Relaxed crystal structures

NiMnFeO4 (Imma), relaxed in r2SCAN+rVV10:
{"group": "Imma", "cell": {"a": 5.875, "b": 5.975, "c": 8.069}, "sites": [["Fe", "4e", 0, 0.25, 0.1334], ["Mn", "4b", 0, 0, 0.5], ["Ni", "4d", 0.25, 0.25, 0.75], ["O", "8h", 0, 0.9853, 0.2653], ["O", "8i", 0.2645, 0.25, 1.002]]}

FeCrF6 (R-3), relaxed in r2SCAN+rVV10:
{"group": "R-3", "cell": {"a": 4.893, "c": 13.362}, "sites": [["Fe", "3a", 0, 0, 0], ["Cr", "3b", 0, 0, 0.5], ["F", "18f", 0.6325, 0.9957, 0.2493]]}

FeMoF6 (R-3), relaxed in r2SCAN+rVV10:
{"group": "R-3", "cell": {"a": 4.997, "c": 14.001}, "sites": [["Fe", "3a", 0, 0, 0], ["Mo", "3b", 0, 0, 0.5], ["F", "18f", 0.6434, 1.005, 0.2515]]}

Fe2VF6 (P42/mnm), relaxed in r2SCAN+rVV10:
{"group": "P4_2/mnm", "cell": {"a": 4.68, "c": 9.837}, "sites": [["V", "2a", 0, 0, 0], ["Fe", "4e", 0, 0, 0.3339], ["F", "4f", 0.3058, 0.3058, 0], ["F", "8j", 0.3011, 0.3011, 0.3357]]}

Mn2FeOF5 (Cm), relaxed in r2SCAN+rVV10:
{"group": "Cm", "cell": {"a": 5.204, "b": 9.126, "c": 4.404, "beta": 92.38}, "sites": [["Fe", "2a", 0.035, 0, 0.03], ["Mn", "4b", -0.005, 0.3399, 0.4951], ["O", "2a", 0.3268, 0, 0.268], ["F", "2a", 0.702, 0, 0.7573], ["F", "4b", 0.8421, 0.159, 0.2549], ["F", "4b", 0.1587, 0.1674, 0.7591]]}

FeCrF6 (P42nm), relaxed in r2SCAN+rVV10:
{"group": "P4_2nm", "cell": {"a": 4.707, "c": 8.604}, "sites": [["Fe", "2a", 0, 0, 0.33], ["Cr", "2a", 0, 0, 0.6795], ["F", "4c", 0.3169, 0.3169, 0.0095], ["F", "4c", 0.2914, 0.2914, 0.3294], ["F", "4c", 0.2849, 0.2849, 0.6821]]}
